Relaxed crystal structures

U3Rh4Ge4 (Immm), relaxed in r2SCAN:
{"group": "Immm", "cell": {"a": 3.844, "b": 4.324, "c": 24.998}, "sites": [["U", "2a", 0, 0, 0], ["U", "4j", 0.5, 0, 0.3562], ["Rh", "4j", 0.5, 0, 0.0961], ["Rh", "4i", 0, 0, 0.2541], ["Ge", "4j", 0.5, 0, 0.1948], ["Ge", "4i", 0, 0, 0.4508]]}

U3Ir4Ge4 (Immm), relaxed in PBEsol:
{"group": "Immm", "cell": {"a": 3.695, "b": 4.284, "c": 24.92}, "sites": [["U", "2a", 0, 0, 0], ["U", "4j", 0.5, 0, 0.3548], ["Ir", "4j", 0.5, 0, 0.0938], ["Ir", "4i", 0, 0, 0.257], ["Ge", "4j", 0.5, 0, 0.1916], ["Ge", "4i", 0, 0, 0.4515]]}

U3Ir4Ge4 (Cm), relaxed in r2SCAN:
{"group": "Cm", "cell": {"a": 5.728, "b": 25.783, "c": 5.7, "beta": 100.75}, "sites": [["U", "2a", 0, 0, 0], ["U", "2a", 0.4608, 0, 0.5408], ["U", "4b", 0.2151, 0.3582, 0.2919], ["U", "4b", 0.2234, 0.1409, 0.752], ["Ir", "4b", 0.0038, 0.4479, 0.0531], ["Ir", "4b", 0.1689, 0.1931, 0.2438], ["Ir", "4b", 0.272, 0.3072, 0.796], ["Ir", "4b", 0.4511, 0.4469, 0.5006], ["Ge", "4b", 0.2184, 0.0972, 0.2613], ["Ge", "4b", 0.2241, 0.4029, 0.7808], ["Ge", "4b", 0.4696, 0.233, 0.0187], ["Ge", "4b", 0.4703, 0.2484, 0.5203]]}
